Relaxed structures from a DFT study of S on C's site at the C core of the basal 30° Shockley partial in SiC (P63mc)

They can include metastable forms and reference structures, such as a clean host or a free molecule. Learned potentials proposed many of the starting structures, and made any amorphous part.

The defect in the dipole's cell (C447SSi448, charge +2), relaxed in r2SCAN:
896
Lattice="19.1785 -20.1684 -0.681 18.2296 20.1684 0.7312 0 0 12.3107" pbc="T T T"
Si 20.824 -2.2 0.133
C 15.396 -0.332 0.078
Si 11.83 0.29 0.065
C 17.265 -17.957 0.191
Si 20.828 -17.331 0.198
C 20.901 -5.353 0.241
Si 19.11 -4.73 0.227
C 19.059 -2.834 0.155
C 24.442 -2.797 0.189
Si 15.493 -2.222 0.184
Si 26.221 -2.156 0.213
C 15.55 -15.434 0.284
C 20.883 -15.441 0.251
Si 19.11 -14.808 0.26
C 19.139 -12.913 0.29
C 24.498 -12.922 0.317
Si 15.586 -12.287 0.323
Si 20.924 -12.288 0.292
C 15.592 -10.403 0.322
C 20.932 -10.397 0.303
Si 17.37 -9.772 0.301
Si 22.714 -9.762 0.325
C 17.362 -7.878 0.282
C 22.707 -7.86 0.318
Si 15.584 -7.262 0.296
Si 20.92 -7.245 0.284
C 15.563 -5.374 0.266
Si 13.784 -4.755 0.306
Si 24.476 -4.7 0.279
C 13.734 -2.856 0.259
C 13.805 -12.903 0.362
C 10.257 -10.391 0.426
C 26.287 -10.402 0.386
Si 12.037 -9.775 0.373
C 12.033 -7.891 0.353
Si 10.254 -7.286 0.415
Si 26.285 -7.216 0.393
C 10.25 -5.406 0.423
C 26.282 -5.302 0.359
Si 10.229 -2.329 0.433
C 10.232 -0.503 0.392
Si 28.07 -9.769 0.453
C 28.067 -7.856 0.477
Si 8.472 -4.793 0.508
Si 29.894 -4.705 0.539
C 31.67 -5.349 0.594
C 8.474 -2.915 0.563
C 29.934 -2.801 0.596
C 3.219 -2.843 0.669
Si 4.997 -2.223 0.66
Si 31.75 -2.196 0.684
C 5.077 -0.326 0.761
C 31.867 -0.298 0.829
Si 3.318 0.314 0.782
Si 8.635 0.28 0.773
Si 35.415 0.322 0.837
Si 30.145 0.359 0.892
C 3.42 2.203 0.88
C 8.823 2.143 1.022
C 30.205 2.245 1.021
Si 7.032 2.807 0.958
Si 33.74 2.848 0.959
C 7.08 4.696 1.004
Si 5.294 5.346 0.97
Si 7.109 7.863 1.045
Si 28.492 2.97 1.144
Si 10.697 5.301 1.131
Si 32.019 5.377 1.067
C 10.689 7.213 1.128
C 28.486 4.819 1.164
Si 26.708 5.424 1.244
C 26.708 7.297 1.233
Si 12.473 7.857 1.209
Si 28.487 7.906 1.172
C 12.464 9.756 1.217
Si 24.925 10.399 1.229
C 24.927 12.28 1.225
Si 12.472 12.922 1.247
C 24.997 2.259 1.323
C 12.497 4.685 1.26
C 23.183 4.755 1.325
Si 16.081 5.353 1.328
Si 21.403 5.377 1.344
C 16.054 7.248 1.284
C 21.384 7.266 1.311
Si 17.829 7.879 1.305
Si 23.153 7.899 1.286
C 17.818 9.767 1.293
C 23.149 9.777 1.267
Si 14.248 10.391 1.262
Si 19.596 10.4 1.294
C 14.252 12.292 1.282
C 19.602 12.293 1.301
Si 17.825 12.915 1.309
Si 23.156 12.908 1.272
C 17.85 14.805 1.341
C 23.173 14.794 1.304
Si 16.078 15.438 1.338
Si 21.406 15.431 1.34
C 14.342 2.189 1.419
C 19.711 2.216 1.429
Si 12.524 2.79 1.357
Si 17.923 2.84 1.426
Si 23.217 2.872 1.376
C 17.868 4.727 1.358
C 16.127 17.334 1.399
Si 17.917 17.964 1.419
C 23.357 -0.297 1.535
Si 19.813 0.322 1.534
Si 25.073 0.37 1.458
C 17.994 19.859 1.498
C 18.066 -0.322 1.568
Si 14.47 0.299 1.598
C 19.925 -17.959 1.723
Si 18.163 -17.327 1.739
C 16.397 -2.848 1.721
C 21.738 -2.822 1.694
Si 18.156 -2.212 1.68
Si 23.506 -2.185 1.693
C 12.694 -0.357 1.69
C 18.212 -15.439 1.793
Si 16.445 -14.804 1.822
Si 21.786 -14.811 1.8
C 21.816 -12.914 1.83
Si 18.251 -12.289 1.834
C 18.26 -10.401 1.838
Si 20.039 -9.768 1.838
C 14.698 -7.885 1.844
C 20.032 -7.871 1.824
Si 18.25 -7.254 1.814
C 18.229 -5.365 1.776
C 23.585 -5.334 1.819
Si 16.446 -4.742 1.787
Si 21.786 -4.72 1.774
C 27.201 -2.73 1.824
Si 12.838 -2.242 1.805
C 16.47 -12.912 1.853
Si 12.924 -12.275 1.912
Si 23.603 -12.291 1.854
C 12.928 -10.399 1.903
C 23.609 -10.395 1.87
Si 14.705 -9.775 1.865
Si 25.393 -9.761 1.916
C 25.388 -7.848 1.921
Si 12.92 -7.275 1.88
Si 23.599 -7.232 1.862
C 12.904 -5.391 1.862
Si 27.189 -4.667 1.906
Si 9.364 -9.776 1.973
C 9.361 -7.899 1.958
Si 7.586 -7.281 2.025
Si 28.966 -7.228 2.033
C 28.974 -5.318 2.049
Si 11.126 -4.784 1.958
C 11.092 -2.885 1.982
C 7.593 -5.405 2.052
Si 5.831 -4.753 2.112
Si 7.64 -2.257 2.147
Si 29.037 -2.177 2.131
Si 32.579 -4.724 2.157
C 5.863 -2.859 2.177
C 32.626 -2.824 2.222
Si 2.343 -2.208 2.22
Si 34.427 -2.202 2.263
C 7.745 -0.361 2.276
C 2.414 -0.313 2.298
Si 0.66 0.32 2.317
Si 5.983 0.296 2.318
C 29.227 -0.287 2.41
C 34.51 -0.306 2.361
Si 32.758 0.332 2.394
Si 4.33 2.828 2.44
Si 27.61 0.55 2.492
C 6.108 2.183 2.461
C 32.842 2.22 2.492
C 4.387 4.718 2.493
Si 9.775 2.739 2.641
Si 31.098 2.868 2.563
C 9.79 4.651 2.636
C 31.123 4.751 2.612
Si 7.997 5.315 2.568
C 8.006 7.224 2.589
C 27.607 2.36 2.701
Si 29.371 5.42 2.693
C 29.375 7.293 2.701
Si 9.792 7.851 2.657
C 9.787 9.756 2.681
Si 11.569 10.394 2.746
Si 25.836 2.929 2.835
C 25.826 4.793 2.802
Si 13.398 5.333 2.8
Si 24.05 5.402 2.848
C 13.376 7.233 2.761
C 24.043 7.283 2.823
Si 15.155 7.869 2.811
Si 20.493 7.887 2.847
Si 25.816 7.905 2.779
C 15.143 9.761 2.807
C 20.485 9.772 2.831
C 25.815 9.777 2.759
Si 16.925 10.396 2.83
Si 22.26 10.403 2.811
C 11.569 12.301 2.772
C 16.93 12.292 2.843
C 22.266 12.292 2.813
Si 15.151 12.915 2.831
Si 20.493 12.915 2.841
C 11.604 2.133 2.894
C 22.36 2.231 2.934
Si 15.246 2.827 2.946
C 15.194 4.715 2.866
C 20.53 4.737 2.894
Si 18.748 5.364 2.889
C 18.722 7.257 2.85
C 15.175 14.808 2.861
C 20.514 14.802 2.872
Si 18.745 15.436 2.889
C 18.791 17.33 2.946
C 26.049 -0.254 3.02
C 17.045 2.207 2.973
Si 20.579 2.851 2.953
C 15.421 -0.337 3.122
C 20.71 -0.312 3.09
Si 17.165 0.312 3.084
Si 22.45 0.338 3.052
C 19.058 -2.836 3.231
Si 20.821 -2.201 3.211
C 17.264 -17.956 3.267
Si 20.826 -17.33 3.275
C 20.882 -15.44 3.329
Si 19.109 -14.807 3.337
C 15.571 -5.381 3.341
C 20.9 -5.354 3.319
Si 19.11 -4.732 3.304
C 13.757 -2.874 3.324
C 24.449 -2.79 3.267
Si 15.505 -2.226 3.25
Si 26.233 -2.139 3.295
Si 11.791 0.248 3.279
C 15.55 -15.434 3.36
C 13.805 -12.904 3.439
C 19.139 -12.913 3.368
C 24.498 -12.922 3.394
Si 15.586 -12.289 3.399
Si 20.923 -12.288 3.37
C 15.594 -10.406 3.397
C 20.932 -10.397 3.38
Si 12.038 -9.779 3.449
Si 17.371 -9.774 3.378
Si 22.713 -9.764 3.403
C 12.034 -7.898 3.43
C 17.366 -7.881 3.359
C 22.707 -7.862 3.396
Si 15.588 -7.266 3.373
Si 20.92 -7.246 3.361
C 26.282 -5.302 3.437
Si 13.793 -4.766 3.378
Si 24.479 -4.696 3.358
C 10.256 -10.392 3.503
C 26.287 -10.403 3.464
Si 28.07 -9.769 3.53
Si 10.252 -7.299 3.486
Si 26.285 -7.216 3.47
C 10.246 -5.432 3.494
C 28.067 -7.856 3.554
Si 8.475 -4.797 3.59
Si 29.892 -4.702 3.622
Si 10.232 -2.328 3.603
C 31.669 -5.348 3.672
C 8.473 -2.92 3.658
C 3.211 -2.845 3.744
C 29.928 -2.796 3.682
Si 4.985 -2.221 3.733
Si 31.743 -2.19 3.766
C 5.052 -0.326 3.819
Si 3.306 0.315 3.848
C 31.841 -0.292 3.917
Si 8.58 0.261 3.882
Si 35.414 0.323 3.911
Si 30.096 0.365 3.999
C 3.416 2.204 3.957
Si 7.027 2.806 4.037
Si 33.738 2.848 4.035
Si 5.294 5.346 4.048
C 8.807 2.138 4.105
C 30.199 2.245 4.102
C 7.078 4.696 4.083
Si 32.019 5.377 4.145
Si 7.109 7.862 4.122
C 10.216 -0.513 4.16
Si 28.476 2.936 4.236
C 28.482 4.802 4.242
Si 10.701 5.301 4.204
C 10.691 7.213 4.205
Si 28.486 7.906 4.249
C 12.506 4.689 4.329
Si 26.709 5.42 4.323
C 26.708 7.295 4.311
Si 12.474 7.856 4.284
C 12.464 9.756 4.294
C 23.148 9.777 4.344
Si 14.249 10.392 4.34
Si 24.924 10.399 4.306
C 24.927 12.28 4.302
Si 12.471 12.923 4.325
Si 23.155 12.908 4.348
C 24.996 2.262 4.397
Si 12.543 2.798 4.419
C 17.869 4.727 4.435
C 23.182 4.755 4.402
Si 16.082 5.353 4.403
Si 21.403 5.376 4.421
C 16.054 7.248 4.361
C 21.384 7.266 4.388
Si 17.829 7.879 4.382
Si 23.152 7.899 4.364
C 17.818 9.767 4.371
Si 19.595 10.4 4.371
C 14.251 12.293 4.36
C 19.601 12.293 4.379
Si 17.825 12.915 4.387
C 17.849 14.805 4.418
C 23.17 14.791 4.379
Si 16.078 15.438 4.415
Si 21.404 15.43 4.416
Si 25.098 0.374 4.524
C 14.365 2.191 4.489
C 19.713 2.216 4.507
Si 17.925 2.839 4.501
Si 23.22 2.87 4.452
C 16.126 17.334 4.474
Si 17.915 17.964 4.495
C 18.065 -0.322 4.644
C 23.362 -0.29 4.596
Si 14.552 0.296 4.645
Si 19.813 0.321 4.611
C 17.991 19.859 4.573
C 12.858 -0.372 4.726
C 19.923 -17.958 4.8
Si 18.16 -17.327 4.816
C 16.401 -2.849 4.797
C 21.737 -2.821 4.77
Si 18.158 -2.211 4.757
Si 23.505 -2.178 4.767
C 18.211 -15.438 4.871
Si 16.444 -14.804 4.9
Si 21.784 -14.809 4.878
C 16.469 -12.913 4.93
C 21.815 -12.912 4.908
Si 18.251 -12.289 4.911
Si 23.604 -12.293 4.931
C 18.26 -10.402 4.916
C 23.609 -10.396 4.949
Si 14.71 -9.781 4.942
Si 20.039 -9.768 4.916
C 14.709 -7.898 4.921
C 20.033 -7.872 4.902
Si 18.251 -7.256 4.892
Si 23.598 -7.233 4.938
C 12.934 -5.428 4.936
C 18.231 -5.367 4.854
C 23.584 -5.336 4.895
Si 16.449 -4.744 4.863
Si 21.786 -4.719 4.851
C 27.195 -2.734 4.902
Si 12.884 -2.27 4.867
Si 12.925 -12.276 4.989
C 12.929 -10.4 4.981
Si 25.393 -9.761 4.994
C 9.36 -7.903 5.036
C 25.389 -7.848 4.999
Si 12.934 -7.296 4.956
Si 11.159 -4.852 5.01
Si 27.188 -4.665 4.984
C 11.175 -3.021 5.014
Si 9.363 -9.779 5.051
Si 7.586 -7.282 5.103
Si 28.965 -7.227 5.111
C 7.588 -5.406 5.13
C 28.973 -5.32 5.127
Si 5.824 -4.758 5.188
Si 32.581 -4.724 5.234
Si 7.598 -2.252 5.213
Si 29.019 -2.152 5.218
C 5.839 -2.869 5.253
C 32.63 -2.826 5.296
Si 2.339 -2.209 5.297
Si 34.429 -2.202 5.339
C 7.603 -0.36 5.331
C 2.409 -0.313 5.374
C 34.516 -0.306 5.435
Si 0.655 0.32 5.394
Si 5.912 0.303 5.386
C 29.153 -0.26 5.499
Si 32.766 0.333 5.464
C 6.092 2.187 5.538
Si 4.322 2.834 5.518
C 32.843 2.221 5.568
Si 31.097 2.868 5.638
C 4.383 4.722 5.571
Si 8.001 5.311 5.643
Si 9.799 2.738 5.698
C 9.798 4.65 5.711
C 31.124 4.753 5.688
C 8.008 7.222 5.667
Si 9.793 7.851 5.734
C 27.588 2.373 5.778
Si 29.371 5.422 5.763
C 13.377 7.235 5.838
C 29.376 7.295 5.776
C 9.787 9.756 5.759
C 25.814 9.776 5.837
Si 11.569 10.393 5.824
C 11.569 12.301 5.849
C 10.253 -0.523 5.92
Si 25.834 2.934 5.906
C 15.197 4.717 5.944
C 25.821 4.799 5.88
Si 13.402 5.337 5.873
Si 24.049 5.403 5.926
C 18.722 7.256 5.928
C 24.041 7.284 5.9
Si 15.156 7.87 5.888
Si 20.493 7.886 5.925
Si 25.815 7.904 5.856
C 15.144 9.761 5.885
C 20.485 9.771 5.909
Si 16.925 10.396 5.907
Si 22.26 10.403 5.889
C 16.93 12.292 5.921
C 22.266 12.291 5.89
Si 15.152 12.915 5.908
Si 20.492 12.915 5.918
C 15.176 14.808 5.939
C 20.512 14.802 5.95
C 11.648 2.156 5.954
C 22.364 2.23 6.013
Si 15.255 2.83 6.018
Si 20.582 2.85 6.032
C 20.53 4.737 5.972
Si 18.748 5.364 5.967
Si 18.744 15.436 5.966
C 18.787 17.33 6.024
C 25.949 -0.285 6.061
Si 22.459 0.337 6.123
Si 27.588 0.556 6.138
C 17.051 2.207 6.052
C 15.446 -0.337 6.205
C 20.714 -0.312 6.169
Si 11.891 0.269 6.171
Si 17.181 0.313 6.169
C 17.263 -17.956 6.345
C 19.059 -2.834 6.311
C 24.433 -2.801 6.344
Si 15.517 -2.226 6.33
Si 20.823 -2.201 6.289
Si 20.822 -17.328 6.353
C 15.549 -15.434 6.438
C 20.88 -15.439 6.406
Si 19.108 -14.806 6.415
C 19.138 -12.912 6.446
Si 20.923 -12.288 6.447
C 17.368 -7.882 6.437
Si 15.591 -7.268 6.45
Si 20.92 -7.246 6.439
C 15.576 -5.382 6.419
C 20.901 -5.354 6.397
Si 19.11 -4.731 6.382
Si 24.474 -4.7 6.435
C 13.769 -2.877 6.407
Si 26.207 -2.143 6.36
C 13.804 -12.904 6.518
C 24.501 -12.926 6.472
Si 15.585 -12.29 6.478
C 15.594 -10.407 6.478
C 20.932 -10.397 6.458
C 26.288 -10.403 6.542
Si 12.038 -9.781 6.528
Si 17.372 -9.774 6.456
Si 22.713 -9.763 6.48
C 12.036 -7.901 6.507
C 22.707 -7.861 6.474
Si 26.285 -7.215 6.549
C 26.281 -5.301 6.515
Si 13.8 -4.772 6.452
Si 10.262 -2.34 6.483
C 10.257 -10.393 6.582
Si 28.07 -9.768 6.607
C 28.067 -7.855 6.632
Si 10.251 -7.306 6.563
C 10.247 -5.44 6.561
C 31.671 -5.349 6.75
Si 8.48 -4.791 6.655
Si 29.895 -4.701 6.695
C 8.489 -2.903 6.708
C 3.205 -2.847 6.824
C 29.937 -2.8 6.751
Si 4.976 -2.223 6.808
Si 31.752 -2.193 6.839
Si 8.653 0.236 6.782
C 5.024 -0.327 6.9
Si 3.289 0.316 6.931
C 31.875 -0.297 6.984
Si 35.413 0.322 6.991
C 3.41 2.206 7.034
Si 30.143 0.348 7.055
Si 7.04 2.787 7.104
Si 33.737 2.847 7.113
Si 5.298 5.341 7.124
C 8.848 2.106 7.162
C 30.2 2.244 7.176
C 7.088 4.684 7.158
Si 32.017 5.377 7.222
Si 7.111 7.861 7.198
Si 28.482 2.975 7.297
C 28.489 4.827 7.318
Si 10.703 5.302 7.279
C 10.691 7.213 7.283
Si 28.486 7.904 7.328
C 12.509 4.7 7.407
Si 26.709 5.424 7.398
C 16.053 7.248 7.439
C 26.707 7.297 7.389
Si 12.475 7.857 7.361
Si 23.152 7.898 7.442
C 12.465 9.755 7.372
C 17.818 9.767 7.449
C 23.148 9.776 7.423
Si 14.249 10.391 7.417
Si 19.596 10.4 7.449
Si 24.924 10.397 7.383
C 14.252 12.292 7.437
C 24.926 12.277 7.379
Si 12.472 12.923 7.403
Si 23.154 12.906 7.426
C 25.001 2.253 7.478
Si 12.559 2.818 7.481
Si 23.224 2.868 7.532
C 17.869 4.727 7.514
C 23.183 4.754 7.481
Si 16.082 5.354 7.482
Si 21.404 5.375 7.5
C 21.384 7.265 7.466
Si 17.829 7.878 7.46
C 19.602 12.293 7.457
Si 17.825 12.915 7.465
C 17.849 14.805 7.496
C 23.167 14.789 7.457
Si 16.078 15.438 7.493
Si 21.401 15.429 7.494
Si 25.075 0.356 7.605
C 14.368 2.193 7.564
C 19.714 2.216 7.586
Si 17.926 2.84 7.581
C 16.126 17.334 7.553
Si 17.915 17.964 7.574
C 18.07 -0.321 7.731
C 23.349 -0.298 7.691
Si 14.545 0.299 7.702
Si 19.817 0.322 7.695
C 17.992 19.859 7.654
Si 18.16 -2.21 7.839
Si 23.503 -2.184 7.848
C 12.8 -0.359 7.759
C 19.923 -17.958 7.878
Si 18.161 -17.327 7.894
C 18.211 -15.439 7.948
C 18.231 -5.365 7.934
Si 16.449 -4.742 7.943
Si 21.785 -4.72 7.931
C 16.401 -2.846 7.882
C 21.734 -2.823 7.851
Si 12.874 -2.26 7.932
Si 16.444 -14.804 7.978
Si 21.784 -14.81 7.954
C 16.469 -12.913 8.009
C 21.815 -12.913 7.985
Si 18.251 -12.289 7.99
Si 23.603 -12.291 8.007
C 18.26 -10.402 7.995
C 23.609 -10.395 8.025
Si 14.708 -9.779 8.02
Si 20.039 -9.768 7.994
C 14.705 -7.892 7.998
C 20.033 -7.872 7.98
Si 12.929 -7.288 8.032
Si 18.251 -7.255 7.97
Si 23.598 -7.232 8.017
C 12.924 -5.411 8.011
C 23.584 -5.335 7.976
C 11.136 -2.945 8.039
C 27.207 -2.721 7.974
Si 12.924 -12.276 8.068
C 12.929 -10.399 8.06
Si 9.364 -9.777 8.131
Si 25.393 -9.761 8.071
C 9.362 -7.899 8.117
C 25.388 -7.848 8.077
Si 11.153 -4.828 8.056
Si 27.191 -4.659 8.06
Si 7.585 -7.285 8.176
Si 28.966 -7.226 8.188
C 7.589 -5.408 8.198
C 28.975 -5.318 8.203
Si 5.825 -4.756 8.261
Si 32.58 -4.724 8.312
C 5.853 -2.864 8.322
Si 7.62 -2.255 8.271
Si 29.05 -2.164 8.291
C 32.629 -2.825 8.377
Si 2.34 -2.209 8.377
Si 34.429 -2.202 8.419
C 7.674 -0.351 8.356
Si 5.932 0.297 8.427
C 2.411 -0.313 8.461
C 34.516 -0.306 8.518
Si 0.657 0.32 8.477
Si 32.764 0.33 8.549
Si 27.639 0.551 8.51
C 29.274 -0.293 8.598
C 6.101 2.184 8.609
C 32.843 2.22 8.647
Si 4.323 2.832 8.59
C 4.385 4.72 8.647
Si 31.097 2.866 8.714
Si 8.001 5.313 8.717
C 8.009 7.222 8.743
Si 9.792 2.735 8.767
C 9.799 4.645 8.786
C 31.124 4.751 8.767
Si 29.371 5.421 8.848
Si 9.793 7.852 8.811
C 9.787 9.756 8.836
C 27.622 2.369 8.863
C 13.377 7.236 8.917
C 29.376 7.295 8.859
Si 25.816 7.904 8.934
C 25.815 9.777 8.915
Si 11.57 10.393 8.901
C 11.569 12.301 8.927
C 11.668 2.187 9.036
Si 25.854 2.924 8.983
C 15.194 4.716 9.023
C 25.828 4.792 8.956
Si 13.402 5.34 8.956
Si 18.747 5.363 9.046
Si 24.053 5.4 9.002
C 18.722 7.256 9.006
C 24.043 7.283 8.978
Si 15.157 7.87 8.967
Si 20.493 7.886 9.003
C 15.144 9.761 8.962
C 20.485 9.771 8.987
Si 16.925 10.396 8.985
Si 22.26 10.403 8.967
C 16.931 12.292 8.999
C 22.266 12.291 8.969
Si 15.152 12.915 8.986
Si 20.492 12.915 8.997
C 15.176 14.808 9.017
C 20.513 14.802 9.029
Si 18.744 15.436 9.045
C 17.046 2.207 9.131
C 22.363 2.23 9.091
Si 15.252 2.83 9.101
Si 20.581 2.85 9.111
C 20.53 4.737 9.051
C 18.788 17.33 9.103
C 26.064 -0.246 9.166
Si 17.164 0.313 9.248
Si 22.457 0.338 9.21
S 10.206 -0.47 9.254
C 15.411 -0.33 9.288
C 20.713 -0.311 9.255
Si 12.104 0.378 9.287
C 17.265 -17.957 9.424
Si 20.827 -17.33 9.43
C 19.057 -2.833 9.393
C 24.452 -2.788 9.419
Si 15.504 -2.222 9.409
Si 20.822 -2.2 9.37
Si 26.237 -2.125 9.44
C 15.55 -15.434 9.516
C 20.883 -15.441 9.484
Si 19.109 -14.807 9.493
C 19.139 -12.913 9.524
C 24.497 -12.92 9.55
Si 20.923 -12.288 9.525
C 20.932 -10.397 9.536
Si 17.371 -9.773 9.534
C 17.365 -7.879 9.515
Si 15.587 -7.264 9.528
Si 20.92 -7.245 9.518
C 15.567 -5.376 9.498
C 20.899 -5.353 9.477
Si 13.79 -4.764 9.532
Si 19.109 -4.73 9.462
Si 24.481 -4.693 9.511
C 13.747 -2.865 9.482
C 13.805 -12.904 9.596
Si 15.586 -12.288 9.556
C 15.594 -10.405 9.555
C 26.288 -10.403 9.619
Si 12.038 -9.776 9.606
Si 22.713 -9.763 9.558
C 12.035 -7.892 9.585
C 22.707 -7.862 9.552
Si 10.255 -7.289 9.64
Si 26.286 -7.215 9.624
C 10.254 -5.401 9.64
C 26.284 -5.3 9.59
Si 10.248 -2.566 9.627
C 10.257 -10.39 9.661
Si 28.071 -9.768 9.685
C 28.067 -7.856 9.709
Si 8.458 -4.815 9.735
C 31.671 -5.351 9.828
Si 29.894 -4.705 9.776
C 8.462 -2.928 9.787
C 29.935 -2.805 9.84
C 3.216 -2.843 9.9
Si 4.992 -2.222 9.886
Si 31.75 -2.191 9.923
C 5.074 -0.325 9.979
Si 3.314 0.314 10.009
Si 8.406 0.362 9.981
C 31.863 -0.295 10.08
Si 35.417 0.322 10.07
Si 30.121 0.357 10.135
C 3.419 2.204 10.111
C 8.809 2.16 10.246
Si 7.009 2.831 10.184
Si 33.739 2.848 10.19
C 7.077 4.707 10.235
Si 5.29 5.352 10.201
C 30.209 2.241 10.26
Si 32.019 5.377 10.299
Si 7.109 7.862 10.276
Si 28.489 2.936 10.375
C 28.486 4.802 10.402
Si 10.699 5.304 10.361
C 10.69 7.214 10.36
Si 12.474 7.856 10.441
Si 28.487 7.907 10.406
C 12.464 9.755 10.45
C 12.506 4.708 10.492
Si 26.712 5.418 10.475
C 16.053 7.247 10.518
C 21.385 7.266 10.544
C 26.709 7.295 10.466
Si 17.829 7.878 10.538
Si 23.153 7.898 10.518
C 17.818 9.766 10.526
C 23.149 9.777 10.5
Si 14.249 10.391 10.495
Si 19.595 10.4 10.527
Si 24.925 10.399 10.461
C 14.252 12.292 10.515
C 19.602 12.293 10.535
C 24.927 12.281 10.457
Si 12.472 12.922 10.48
Si 17.826 12.915 10.543
Si 23.155 12.907 10.504
C 23.171 14.792 10.534
C 14.36 2.195 10.649
C 25.005 2.265 10.553
Si 12.551 2.833 10.594
Si 23.224 2.871 10.607
C 17.867 4.726 10.593
C 23.184 4.755 10.558
Si 16.079 5.353 10.562
Si 21.405 5.376 10.577
C 17.85 14.805 10.574
Si 16.079 15.437 10.571
Si 21.405 15.431 10.572
C 16.128 17.334 10.632
Si 25.121 0.382 10.664
C 19.709 2.216 10.664
Si 17.921 2.839 10.661
Si 17.917 17.964 10.652
C 17.995 19.859 10.734
C 18.053 -0.32 10.811
C 23.384 -0.289 10.761
Si 14.536 0.302 10.827
Si 19.807 0.321 10.773
C 21.742 -2.819 10.926
Si 18.152 -2.21 10.917
Si 23.513 -2.179 10.921
C 12.793 -0.348 10.887
C 19.927 -17.959 10.956
Si 18.163 -17.328 10.972
C 18.212 -15.439 11.026
Si 21.784 -14.81 11.033
Si 18.249 -7.253 11.048
C 18.226 -5.364 11.011
Si 16.442 -4.739 11.022
Si 21.788 -4.718 11.007
C 16.389 -2.842 10.961
Si 12.864 -2.248 11.02
Si 16.445 -14.804 11.056
C 16.47 -12.912 11.087
C 21.815 -12.913 11.063
Si 12.925 -12.274 11.145
Si 18.251 -12.289 11.067
Si 23.603 -12.29 11.087
C 12.928 -10.397 11.138
C 18.26 -10.401 11.072
C 23.609 -10.394 11.104
Si 14.707 -9.776 11.098
Si 20.039 -9.768 11.072
Si 25.393 -9.76 11.148
C 14.703 -7.888 11.076
C 20.031 -7.871 11.058
Si 12.927 -7.282 11.113
Si 23.599 -7.232 11.093
C 12.919 -5.402 11.094
C 23.586 -5.334 11.05
Si 27.189 -4.666 11.137
C 27.199 -2.732 11.057
Si 9.366 -9.771 11.207
C 9.366 -7.888 11.194
C 25.389 -7.848 11.153
Si 11.148 -4.82 11.182
C 11.129 -2.936 11.179
Si 7.585 -7.284 11.259
Si 28.965 -7.229 11.266
C 7.59 -5.408 11.286
C 28.973 -5.322 11.282
Si 5.827 -4.756 11.343
Si 32.582 -4.726 11.389
C 5.857 -2.862 11.403
Si 7.626 -2.261 11.371
Si 29.024 -2.166 11.364
C 32.632 -2.828 11.454
Si 2.347 -2.208 11.455
Si 34.431 -2.202 11.497
C 7.698 -0.36 11.504
C 2.426 -0.313 11.536
C 29.169 -0.268 11.642
C 34.521 -0.307 11.595
Si 0.664 0.319 11.554
Si 5.945 0.303 11.55
Si 32.773 0.332 11.62
C 6.104 2.189 11.691
C 32.847 2.22 11.725
Si 4.325 2.833 11.672
C 4.386 4.721 11.725
Si 31.104 2.869 11.789
C 31.126 4.752 11.845
Si 7.996 5.319 11.801
C 8.006 7.225 11.822
C 27.596 2.361 11.939
Si 9.785 2.749 11.87
C 9.79 4.655 11.865
Si 29.373 5.422 11.919
C 29.376 7.295 11.934
Si 9.792 7.852 11.89
C 9.787 9.756 11.914
C 25.825 4.796 12.036
Si 13.397 5.338 12.042
C 13.376 7.235 11.998
Si 15.156 7.87 12.045
Si 25.817 7.906 12.011
C 15.144 9.761 12.04
C 25.817 9.78 11.992
Si 11.569 10.393 11.979
Si 22.261 10.403 12.044
C 11.569 12.301 12.005
C 22.267 12.292 12.047
C 11.624 2.165 12.104
Si 25.832 2.934 12.064
C 15.191 4.715 12.104
C 20.531 4.737 12.127
Si 18.748 5.364 12.123
Si 24.05 5.403 12.08
C 18.722 7.257 12.084
C 24.043 7.285 12.056
Si 20.494 7.887 12.08
C 20.486 9.772 12.064
Si 16.925 10.396 12.063
C 16.93 12.292 12.076
Si 15.152 12.915 12.064
Si 20.493 12.915 12.074
C 15.176 14.807 12.095
C 20.515 14.803 12.106
Si 18.746 15.436 12.123
Si 27.616 0.552 12.154
C 17.039 2.207 12.212
C 22.364 2.231 12.167
Si 15.242 2.828 12.188
Si 20.581 2.85 12.187
C 18.793 17.331 12.181
C 20.719 -0.311 12.324
C 25.993 -0.277 12.253
Si 17.153 0.313 12.336
Si 22.464 0.338 12.279
